Relaxed structures from a DFT study of Nb on Mo's site beside an adatom of H in free-standing monolayer 2H-MoS2

They can include metastable forms and reference structures, such as a clean host or a free molecule. Learned potentials proposed many of the starting structures, and made any amorphous part.

A slab (HMo35NbS72), relaxed in HSE06:
109
Lattice="18.902 0 0 -9.451 16.3696 0 0 0 19" pbc="T T F"
S 15.713 1.843 7.936
S 0.024 1.878 7.923
S -1.578 4.565 7.949
S -7.83 15.434 7.928
S 7.838 15.411 7.92
S 4.709 15.454 7.945
S 3.162 1.819 7.96
S 6.304 1.818 7.957
S 9.446 1.819 7.953
S 12.587 1.823 7.95
S 7.874 4.549 7.956
S 1.585 4.562 7.956
S 4.728 4.55 7.958
S 11.02 4.551 7.954
S 14.167 4.559 7.953
S -3.15 7.279 7.955
S 0.002 7.279 7.956
S 3.152 7.28 7.955
S 6.3 7.275 7.957
S 9.449 7.276 7.956
S 12.599 7.28 7.955
S -4.72 10.001 7.955
S -1.573 10.002 7.955
S 1.575 10.002 7.954
S 4.722 9.998 7.952
S 7.875 9.999 7.956
S 11.029 10 7.956
S -6.29 12.72 7.956
S -3.145 12.728 7.955
S 0.001 12.729 7.953
S 3.148 12.727 7.951
S 6.293 12.715 7.95
S 9.457 12.721 7.957
S -4.711 15.456 7.956
S -1.571 15.457 7.953
S 1.571 15.458 7.951
Mo 3.173 -0.001 9.505
Mo 9.451 0 9.501
Mo 12.595 0 9.498
H 17.274 0.939 9.499
Mo 1.599 2.749 9.504
Mo 4.733 2.73 9.506
Mo 7.876 2.729 9.504
Mo 11.018 2.73 9.5
Mo 14.153 2.742 9.499
Mo -1.582 2.764 9.501
Mo -3.154 5.462 9.502
Mo 0 5.462 9.504
Mo 3.155 5.467 9.506
Mo 6.301 5.458 9.505
Mo 9.448 5.458 9.504
Mo 12.596 5.463 9.502
Mo -4.725 8.184 9.504
Mo -1.573 8.186 9.504
Mo 1.577 8.186 9.504
Mo 4.724 8.185 9.504
Mo 7.875 8.183 9.504
Mo 11.025 8.184 9.504
Mo -6.293 10.905 9.504
Mo -3.146 10.91 9.504
Mo 0.002 10.912 9.502
Mo 3.15 10.91 9.501
Mo 6.293 10.903 9.501
Mo 9.452 10.906 9.503
Mo -7.865 13.622 9.503
Mo -4.717 13.636 9.504
Mo -1.57 13.639 9.502
Mo 1.575 13.639 9.499
Mo 4.72 13.638 9.498
Mo 7.869 13.61 9.5
Nb -9.423 16.353 9.5
Mo -3.14 16.367 9.504
Mo 6.267 16.357 9.497
S 3.161 1.819 11.05
S 9.448 1.818 11.05
S 12.588 1.821 11.048
S 11.021 4.549 11.05
S 14.167 4.556 11.05
S 0.003 12.73 11.05
S 3.148 12.73 11.047
S 6.291 12.717 11.049
S 9.454 12.722 11.048
S 1.573 15.458 11.047
S 6.306 1.818 11.052
S 15.713 1.84 11.06
S 0.021 1.875 11.08
S 7.875 4.548 11.052
S -1.579 4.562 11.055
S 1.584 4.561 11.053
S 4.728 4.55 11.053
S -3.15 7.278 11.051
S 0.002 7.279 11.052
S 3.152 7.281 11.055
S 6.3 7.276 11.052
S 9.449 7.275 11.052
S 12.599 7.278 11.052
S -4.72 10 11.053
S -1.571 10.003 11.052
S 1.576 10.004 11.051
S 4.722 10 11.052
S 7.873 10 11.05
S 11.028 10.001 11.052
S -6.291 12.721 11.052
S -3.144 12.728 11.052
S -7.833 15.435 11.078
S 7.837 15.412 11.077
S -4.711 15.456 11.053
S -1.569 15.457 11.051
S 4.71 15.455 11.05

A slab (HMo35NbS72, charge +1, net moment 1 μB), relaxed in HSE06:
109
Lattice="18.902 0 0 -9.451 16.3696 0 0 0 19" pbc="T T F"
S 3.159 1.823 7.327
S 6.307 1.818 7.319
S 9.447 1.819 7.32
S 12.595 1.822 7.33
S 15.743 1.823 7.339
S 0 1.871 7.312
S 4.727 4.549 7.319
S 7.876 4.548 7.317
S 11.023 4.546 7.321
S -1.581 4.571 7.318
S 1.585 4.561 7.32
S 14.167 4.551 7.322
S -3.152 7.279 7.319
S 0 7.281 7.317
S 3.152 7.282 7.314
S 6.302 7.272 7.319
S 9.448 7.272 7.319
S 12.599 7.276 7.318
S -4.724 10 7.318
S -1.574 10.006 7.316
S 1.576 10.004 7.318
S 4.721 9.996 7.32
S 7.874 9.997 7.329
S 11.028 9.994 7.324
S -6.294 12.722 7.328
S -3.145 12.728 7.318
S 0 12.731 7.318
S 3.149 12.731 7.327
S 6.294 12.709 7.33
S 9.451 12.713 7.335
S -7.825 15.434 7.301
S -4.712 15.458 7.324
S -1.57 15.459 7.318
S 1.569 15.459 7.324
S 4.695 15.456 7.327
S 7.84 15.443 7.379
Nb 0.078 0.015 8.884
Mo 3.175 0.005 8.877
Mo 9.449 0 8.87
Mo 12.584 0 8.882
Mo 15.667 0.009 8.894
Mo 1.587 2.749 8.874
Mo 4.736 2.728 8.87
Mo 7.876 2.732 8.868
Mo 11.016 2.728 8.872
Mo 14.171 2.739 8.879
Mo -1.583 2.774 8.876
Mo 0.002 5.466 8.868
Mo 3.155 5.473 8.867
Mo 6.301 5.455 8.867
Mo 9.449 5.455 8.868
Mo 12.597 5.462 8.869
Mo 15.742 5.462 8.87
Mo -4.726 8.184 8.867
Mo -1.575 8.191 8.866
Mo 1.575 8.186 8.866
Mo 4.724 8.181 8.868
Mo 7.874 8.178 8.871
Mo 11.024 8.177 8.869
Mo -6.295 10.903 8.871
Mo -3.148 10.91 8.867
Mo 0.001 10.912 8.866
Mo 3.148 10.909 8.871
Mo 6.287 10.895 8.879
Mo 9.457 10.897 8.879
Mo -4.712 13.634 8.871
Mo -1.573 13.64 8.868
Mo 1.568 13.639 8.872
Mo 4.722 13.636 8.881
Mo 7.865 13.571 8.894
Mo 11.03 13.619 8.881
Mo -3.139 16.368 8.869
S 3.165 1.828 10.42
S 6.308 1.818 10.418
S 9.443 1.82 10.42
S 12.587 1.828 10.425
S 15.741 1.844 10.425
S 0.005 1.887 10.442
S 7.875 4.548 10.418
S 11.021 4.549 10.418
S -1.579 4.579 10.424
S 1.587 4.568 10.418
S 4.727 4.551 10.415
S 14.165 4.561 10.422
S -3.151 7.282 10.415
S -0.001 7.283 10.416
S 3.15 7.281 10.419
S 6.299 7.269 10.418
S 9.449 7.269 10.419
S 12.601 7.277 10.418
S -4.72 9.998 10.418
S -1.573 10.005 10.416
S 1.572 10.001 10.417
S 4.713 9.988 10.423
S 7.873 9.986 10.424
S 11.035 9.987 10.422
S -6.285 12.717 10.42
S -3.142 12.726 10.419
S -0.004 12.727 10.418
S 3.14 12.724 10.421
S 6.277 12.693 10.438
S 9.467 12.698 10.434
S 4.675 15.448 10.444
S 7.841 15.438 10.356
S -4.704 15.457 10.419
S -1.572 15.458 10.42
S 1.558 15.455 10.424
S -7.809 15.43 10.459
H 7.714 15.382 11.699

A slab (HMo35NbS72), relaxed in HSE06:
109
Lattice="18.902 0 0 -9.451 16.3696 0 0 0 19" pbc="T T F"
S 3.165 1.815 7.331
S 6.314 1.813 7.321
S 9.461 1.814 7.321
S 12.607 1.814 7.33
S 15.753 1.822 7.337
S 0.017 1.864 7.306
S 4.738 4.543 7.321
S 7.887 4.541 7.32
S 11.035 4.541 7.322
S 14.183 4.545 7.326
S -1.568 4.552 7.326
S 1.592 4.556 7.321
S -3.14 7.273 7.319
S 0.012 7.274 7.319
S 3.162 7.274 7.318
S 6.312 7.268 7.321
S 9.461 7.268 7.322
S 12.612 7.269 7.322
S -4.711 9.995 7.319
S -1.562 9.999 7.318
S 1.587 9.999 7.319
S 4.733 9.993 7.323
S 7.885 9.993 7.33
S 11.038 9.992 7.326
S -6.282 12.717 7.326
S -3.135 12.724 7.319
S 0.012 12.726 7.319
S 3.16 12.725 7.326
S 6.304 12.708 7.329
S 9.465 12.713 7.337
S -7.818 15.434 7.306
S -4.698 15.452 7.321
S -1.56 15.453 7.318
S 1.58 15.454 7.323
S 4.717 15.456 7.329
S 7.855 15.436 7.364
Nb 0.064 0.024 8.882
Mo 15.702 0.015 8.891
Mo -1.575 2.743 8.879
Mo 1.598 2.749 8.875
Mo 4.742 2.726 8.87
Mo 7.887 2.723 8.869
Mo 11.032 2.724 8.872
Mo 14.179 2.732 8.879
Mo 9.46 5.45 8.869
Mo -3.143 5.462 8.871
Mo 0.013 5.462 8.87
Mo 3.165 5.461 8.869
Mo 6.312 5.451 8.869
Mo 12.609 5.453 8.871
Mo -4.713 8.18 8.868
Mo -1.563 8.183 8.867
Mo 1.586 8.183 8.867
Mo 4.735 8.177 8.87
Mo 7.886 8.173 8.872
Mo 11.037 8.174 8.871
Mo -6.282 10.898 8.871
Mo -3.135 10.906 8.867
Mo 0.012 10.908 8.867
Mo 3.159 10.904 8.871
Mo 6.3 10.893 8.879
Mo 9.466 10.895 8.879
Mo -7.853 13.616 8.879
Mo -4.704 13.632 8.87
Mo -1.561 13.634 8.867
Mo 1.582 13.635 8.871
Mo 4.73 13.632 8.878
Mo 7.875 13.572 8.891
Mo -6.26 16.36 8.875
Mo -3.128 16.362 8.869
Mo 0.008 16.363 8.87
Mo 3.144 16.361 8.879
S 3.171 1.818 10.416
S 6.316 1.813 10.417
S 9.457 1.813 10.418
S 12.599 1.818 10.424
S 15.75 1.841 10.429
S 0.021 1.879 10.45
S 4.739 4.544 10.417
S 7.886 4.54 10.417
S 11.033 4.543 10.419
S -1.567 4.562 10.421
S 1.595 4.563 10.421
S 14.182 4.554 10.421
S -3.138 7.277 10.418
S 0.012 7.277 10.417
S 3.16 7.274 10.418
S 6.31 7.265 10.418
S 9.462 7.265 10.419
S 12.613 7.27 10.418
S -4.707 9.995 10.418
S -1.562 9.999 10.415
S 1.583 9.998 10.417
S 4.725 9.986 10.422
S 7.885 9.984 10.424
S 11.046 9.986 10.421
S -6.273 12.713 10.421
S -3.132 12.722 10.417
S 0.009 12.723 10.417
S 3.152 12.721 10.42
S 6.287 12.695 10.434
S 9.481 12.701 10.429
S -7.802 15.43 10.45
S 4.697 15.449 10.434
S 7.854 15.435 10.356
S -4.691 15.45 10.421
S -1.561 15.451 10.418
S 1.57 15.45 10.422
H 7.711 15.35 11.694

A slab (HMo35NbS72, charge -1, net moment 1 μB), relaxed in HSE06:
109
Lattice="18.902 0 0 -9.451 16.3696 0 0 0 19" pbc="T T F"
S 6.299 1.817 7.349
S -0.004 1.866 7.328
S 15.731 1.878 7.333
S 4.724 4.546 7.349
S 7.874 4.546 7.349
S 1.577 4.561 7.347
S 14.171 4.572 7.349
S -3.146 7.287 7.345
S 0.002 7.284 7.345
S 3.15 7.277 7.347
S 12.608 7.279 7.347
S -4.713 10.001 7.345
S -1.57 10.007 7.345
S 1.575 10.004 7.347
S 11.046 9.986 7.349
S -3.142 12.729 7.345
S 0 12.731 7.347
S 9.492 12.684 7.333
S -7.836 15.433 7.328
S -4.712 15.455 7.347
S -1.573 15.458 7.347
S 3.146 1.816 7.359
S 9.448 1.82 7.351
S 12.597 1.831 7.359
S -1.578 4.569 7.352
S 11.024 4.551 7.35
S 6.301 7.272 7.351
S 9.453 7.271 7.35
S 4.722 9.996 7.351
S 7.884 9.993 7.359
S -6.283 12.718 7.352
S 3.142 12.727 7.352
S 6.282 12.707 7.362
S 7.801 15.417 7.424
S 1.567 15.461 7.351
S 4.695 15.456 7.362
Nb 0.042 0.024 8.895
Mo 9.444 0 8.897
Mo 12.578 0.005 8.904
Mo 15.648 0.12 8.912
Mo 4.726 2.728 8.897
Mo 7.873 2.727 8.896
Mo 11.019 2.735 8.899
Mo 1.577 2.753 8.9
Mo 14.171 2.768 8.904
Mo 17.307 2.759 8.902
Mo -3.153 5.48 8.897
Mo 0.003 5.473 8.896
Mo 3.151 5.463 8.896
Mo 6.298 5.454 8.896
Mo 9.449 5.455 8.897
Mo 12.599 5.469 8.897
Mo -4.718 8.189 8.895
Mo -1.571 8.192 8.895
Mo 1.575 8.188 8.895
Mo 4.722 8.178 8.897
Mo 7.878 8.175 8.899
Mo 11.036 8.176 8.897
Mo -6.281 10.898 8.897
Mo -3.141 10.912 8.895
Mo 0.001 10.913 8.895
Mo 3.143 10.908 8.899
Mo 6.293 10.89 8.904
Mo 9.483 10.888 8.904
Mo 7.928 13.491 8.912
Mo -7.859 13.609 8.902
Mo -4.709 13.635 8.896
Mo -1.572 13.639 8.895
Mo 1.567 13.637 8.899
Mo 4.7 13.626 8.906
Mo -6.278 16.359 8.9
Mo -3.144 16.366 8.896
S 7.795 15.413 10.328
S 3.15 1.818 10.438
S 6.299 1.817 10.443
S 9.445 1.82 10.444
S 12.591 1.835 10.446
S 4.724 4.546 10.443
S 7.873 4.545 10.443
S -1.576 4.575 10.444
S 1.578 4.565 10.446
S 11.023 4.553 10.445
S 14.17 4.58 10.449
S -3.145 7.29 10.446
S 0.002 7.285 10.445
S 3.148 7.277 10.444
S 6.299 7.27 10.444
S 9.454 7.27 10.445
S 12.609 7.279 10.446
S -4.71 10.001 10.446
S -1.57 10.006 10.444
S 1.571 10.002 10.445
S 4.717 9.989 10.448
S 7.885 9.986 10.446
S 11.052 9.981 10.449
S -6.277 12.716 10.444
S -3.141 12.728 10.445
S -0.003 12.729 10.445
S -4.708 15.454 10.446
S -1.575 15.457 10.444
S 1.559 15.459 10.448
S -0.001 1.871 10.469
S 15.732 1.896 10.479
S 3.134 12.722 10.45
S 6.274 12.694 10.454
S 9.508 12.676 10.479
S -7.831 15.433 10.469
S 4.679 15.456 10.454
H 7.733 15.378 11.672

A slab (HMo35NbS72, charge +1, net moment 1 μB), relaxed in rev-vdW-DF2:
109
Lattice="19.0201 0 0 -9.5101 16.4719 0 0 0 19" pbc="T T F"
S 3.175 1.834 7.299
S 6.344 1.828 7.29
S 9.507 1.832 7.291
S 12.677 1.833 7.3
S 15.843 1.835 7.307
S 0.001 1.878 7.278
S -1.588 4.589 7.294
S 1.592 4.586 7.293
S 4.755 4.578 7.29
S 7.926 4.577 7.288
S 11.093 4.573 7.291
S 14.259 4.578 7.294
S -3.17 7.322 7.289
S -0.001 7.326 7.288
S 3.172 7.327 7.287
S 6.341 7.317 7.291
S 9.507 7.319 7.291
S 12.68 7.322 7.29
S -4.754 10.064 7.289
S -1.582 10.068 7.287
S 1.586 10.065 7.289
S 4.751 10.062 7.292
S 7.926 10.063 7.3
S 11.096 10.059 7.295
S -6.331 12.803 7.296
S -3.165 12.807 7.288
S 0 12.812 7.289
S 3.171 12.812 7.296
S 6.332 12.792 7.298
S 9.51 12.801 7.307
S -7.882 15.534 7.278
S 7.896 15.541 7.34
S -4.743 15.556 7.294
S -1.579 15.556 7.287
S 1.581 15.555 7.292
S 4.734 15.557 7.298
Nb 0.059 0.031 8.878
Mo 3.192 0.001 8.868
Mo 9.51 0 8.86
Mo 12.663 0 8.87
Mo 15.783 0.017 8.883
Mo 4.763 2.748 8.861
Mo 7.924 2.749 8.859
Mo 11.088 2.745 8.863
Mo -1.593 2.769 8.87
Mo 1.595 2.764 8.868
Mo 14.261 2.754 8.87
Mo 0.003 5.502 8.861
Mo 3.174 5.504 8.859
Mo 6.341 5.488 8.859
Mo 9.51 5.49 8.859
Mo 12.675 5.495 8.861
Mo 15.844 5.497 8.862
Mo -4.752 8.236 8.859
Mo -1.585 8.242 8.858
Mo 1.585 8.236 8.858
Mo 4.755 8.234 8.86
Mo 7.923 8.231 8.863
Mo 11.095 8.229 8.861
Mo -6.335 10.974 8.862
Mo -3.167 10.978 8.858
Mo 0.003 10.981 8.858
Mo 3.167 10.979 8.862
Mo 6.33 10.966 8.87
Mo 9.516 10.971 8.871
Mo -7.913 13.708 8.872
Mo -4.742 13.721 8.862
Mo -1.583 13.727 8.858
Mo 1.581 13.725 8.862
Mo 4.752 13.723 8.87
Mo 7.909 13.662 8.884
Mo -3.158 16.469 8.86
S 3.183 1.838 10.432
S 6.346 1.828 10.429
S 9.503 1.831 10.43
S 12.668 1.837 10.436
S 15.839 1.854 10.442
S -1.587 4.599 10.434
S 1.594 4.595 10.432
S 4.756 4.58 10.429
S 7.926 4.576 10.429
S 11.092 4.576 10.43
S 14.257 4.588 10.433
S -3.169 7.326 10.429
S -0.001 7.33 10.429
S 3.171 7.327 10.431
S 6.339 7.314 10.43
S 9.508 7.316 10.43
S 12.682 7.322 10.43
S -4.75 10.063 10.43
S -1.581 10.068 10.428
S 1.583 10.064 10.429
S 4.743 10.054 10.435
S 7.925 10.052 10.436
S 11.104 10.052 10.434
S -6.322 12.798 10.434
S -3.162 12.805 10.43
S -0.003 12.809 10.429
S 3.162 12.807 10.433
S 6.315 12.777 10.449
S 9.525 12.787 10.444
S 7.894 15.54 10.364
S -4.734 15.554 10.432
S -1.58 15.555 10.431
S 1.57 15.552 10.435
S 4.713 15.551 10.449
S 0.006 1.897 10.464
S -7.863 15.529 10.465
H 7.748 15.461 11.722

A slab (HMo35NbS72), relaxed in rev-vdW-DF2:
109
Lattice="19.0201 0 0 -9.5101 16.4719 0 0 0 19" pbc="T T F"
S 3.172 1.831 7.307
S 6.341 1.831 7.298
S 9.509 1.831 7.298
S 12.676 1.831 7.306
S 15.843 1.838 7.311
S 0.006 1.879 7.283
S -1.588 4.587 7.302
S 1.591 4.59 7.298
S 4.756 4.577 7.298
S 7.924 4.575 7.297
S 11.093 4.575 7.299
S 14.262 4.578 7.302
S -3.17 7.325 7.296
S 0.001 7.326 7.296
S 3.171 7.325 7.296
S 6.34 7.319 7.298
S 9.509 7.319 7.299
S 12.68 7.321 7.299
S -4.752 10.064 7.297
S -1.583 10.067 7.295
S 1.585 10.068 7.296
S 4.752 10.061 7.299
S 7.924 10.062 7.306
S 11.096 10.062 7.302
S -6.332 12.803 7.303
S -3.165 12.81 7.296
S 0.001 12.811 7.296
S 3.168 12.81 7.302
S 6.331 12.794 7.303
S 9.513 12.801 7.311
S -7.88 15.538 7.283
S 7.895 15.539 7.337
S -4.739 15.554 7.298
S -1.581 15.555 7.295
S 1.579 15.557 7.299
S 4.735 15.558 7.303
Nb 0.052 0.031 8.878
Mo 9.507 0 8.867
Mo 15.79 0.018 8.884
Mo 4.76 2.748 8.867
Mo 7.925 2.746 8.866
Mo 11.09 2.747 8.869
Mo -1.593 2.764 8.875
Mo 1.595 2.772 8.872
Mo 14.258 2.753 8.875
Mo -3.173 5.501 8.868
Mo 0.002 5.502 8.867
Mo 3.174 5.501 8.866
Mo 6.34 5.49 8.866
Mo 9.508 5.49 8.867
Mo 12.676 5.493 8.868
Mo -4.754 8.237 8.866
Mo -1.584 8.24 8.865
Mo 1.585 8.24 8.865
Mo 4.753 8.234 8.867
Mo 7.924 8.23 8.869
Mo 11.095 8.232 8.868
Mo -6.333 10.973 8.869
Mo -3.166 10.98 8.865
Mo 0.001 10.982 8.864
Mo 3.168 10.978 8.868
Mo 6.329 10.968 8.875
Mo 9.513 10.971 8.876
Mo -7.913 13.71 8.875
Mo -4.744 13.723 8.867
Mo -1.581 13.725 8.865
Mo 1.581 13.726 8.867
Mo 4.749 13.723 8.873
Mo 7.911 13.666 8.884
Mo -6.313 16.467 8.872
Mo -3.159 16.47 8.866
Mo 3.153 16.469 8.875
S 3.178 1.835 10.434
S 6.343 1.83 10.434
S 9.505 1.83 10.435
S 12.668 1.835 10.44
S 15.839 1.855 10.445
S -1.588 4.595 10.437
S 1.593 4.597 10.438
S 4.757 4.578 10.434
S 7.924 4.575 10.434
S 11.091 4.577 10.436
S 14.26 4.587 10.438
S -3.169 7.328 10.435
S 0.001 7.329 10.435
S 3.169 7.325 10.435
S 6.338 7.317 10.435
S 9.51 7.317 10.436
S 12.681 7.321 10.435
S -4.748 10.063 10.436
S -1.583 10.068 10.433
S 1.582 10.066 10.435
S 4.745 10.055 10.439
S 7.923 10.053 10.44
S 11.103 10.056 10.438
S -6.325 12.8 10.438
S -3.163 12.808 10.435
S -0.001 12.809 10.435
S 3.161 12.807 10.437
S 6.316 12.782 10.45
S 9.526 12.79 10.445
S 7.894 15.539 10.362
S -4.732 15.553 10.438
S -1.582 15.554 10.435
S 1.57 15.553 10.439
S 4.717 15.551 10.45
S 0.011 1.894 10.465
S -7.864 15.534 10.465
H 7.737 15.448 11.717

A slab (HMo35NbS72, charge -1, net moment 1 μB), relaxed in rev-vdW-DF2:
109
Lattice="19.0201 0 0 -9.5101 16.4719 0 0 0 19" pbc="T T F"
S 9.504 1.829 7.345
S 12.675 1.832 7.341
S 15.847 1.848 7.335
S 11.092 4.58 7.346
S 14.265 4.586 7.345
S 1.572 15.549 7.341
S 4.726 15.544 7.327
S -1.587 15.552 7.349
S 3.163 1.827 7.373
S 6.334 1.828 7.356
S 0.002 1.851 7.366
S -1.583 4.582 7.36
S 1.586 4.582 7.365
S 4.75 4.576 7.361
S 7.92 4.577 7.353
S -3.166 7.326 7.352
S 0.003 7.325 7.358
S 3.17 7.326 7.361
S 6.337 7.324 7.361
S 9.507 7.325 7.356
S 12.681 7.325 7.351
S -4.751 10.066 7.354
S -1.581 10.066 7.354
S 1.587 10.067 7.358
S 4.757 10.07 7.367
S 7.922 10.071 7.369
S 11.096 10.069 7.361
S -6.335 12.806 7.365
S -3.167 12.808 7.354
S 0.001 12.807 7.351
S 3.174 12.808 7.36
S 6.349 12.811 7.386
S 9.504 12.818 7.391
S -7.902 15.539 7.369
S 7.902 15.53 7.395
S -4.749 15.552 7.36
Mo 15.793 0.019 8.868
Mo 4.756 2.746 8.929
Mo 7.924 2.744 8.917
Mo 11.091 2.746 8.909
Mo 1.59 2.763 8.941
Mo 14.26 2.755 8.907
Mo 17.425 2.757 8.932
Mo -3.172 5.5 8.92
Mo -0.001 5.501 8.929
Mo 3.17 5.5 8.93
Mo 6.339 5.491 8.924
Mo 9.509 5.491 8.918
Mo 12.679 5.493 8.914
Mo -4.751 8.237 8.92
Mo -1.583 8.24 8.923
Mo 1.584 8.241 8.928
Mo 4.753 8.238 8.93
Mo 7.924 8.235 8.929
Mo 11.098 8.234 8.922
Mo -6.33 10.974 8.928
Mo -3.164 10.979 8.922
Mo 0.001 10.981 8.923
Mo 3.166 10.981 8.93
Mo 6.336 10.977 8.943
Mo 9.515 10.971 8.937
Mo -7.906 13.707 8.948
Mo -4.744 13.72 8.928
Mo -1.581 13.723 8.92
Mo 1.581 13.725 8.918
Mo 4.75 13.73 8.931
Mo -6.317 16.466 8.938
Mo -3.162 16.467 8.922
Mo -0.003 16.469 8.913
Mo 3.151 16.467 8.904
Mo 7.927 13.706 8.983
Nb -9.502 16.469 8.981
S 3.175 1.833 10.5
S 6.345 1.828 10.489
S 9.512 1.829 10.48
S 12.675 1.83 10.47
S 15.839 1.823 10.474
S -0.002 1.889 10.536
S -1.594 4.588 10.494
S 1.587 4.594 10.501
S 4.756 4.577 10.494
S 7.927 4.573 10.486
S 11.095 4.573 10.48
S 14.262 4.576 10.482
S -3.17 7.324 10.489
S -0.002 7.328 10.496
S 3.168 7.326 10.498
S 6.339 7.318 10.495
S 9.513 7.316 10.489
S 12.683 7.317 10.486
S -4.746 10.06 10.492
S -1.582 10.067 10.492
S 1.581 10.069 10.497
S 4.746 10.062 10.503
S 7.926 10.057 10.504
S 11.106 10.055 10.496
S -6.317 12.795 10.505
S -3.159 12.807 10.492
S 0.001 12.812 10.489
S 3.162 12.817 10.493
S 6.314 12.797 10.519
S 9.531 12.784 10.515
S -7.863 15.53 10.539
S -4.731 15.55 10.498
S -1.578 15.554 10.487
S 1.579 15.557 10.483
S 4.741 15.572 10.476
S 7.991 15.471 10.695
H 8.846 14.923 11.673
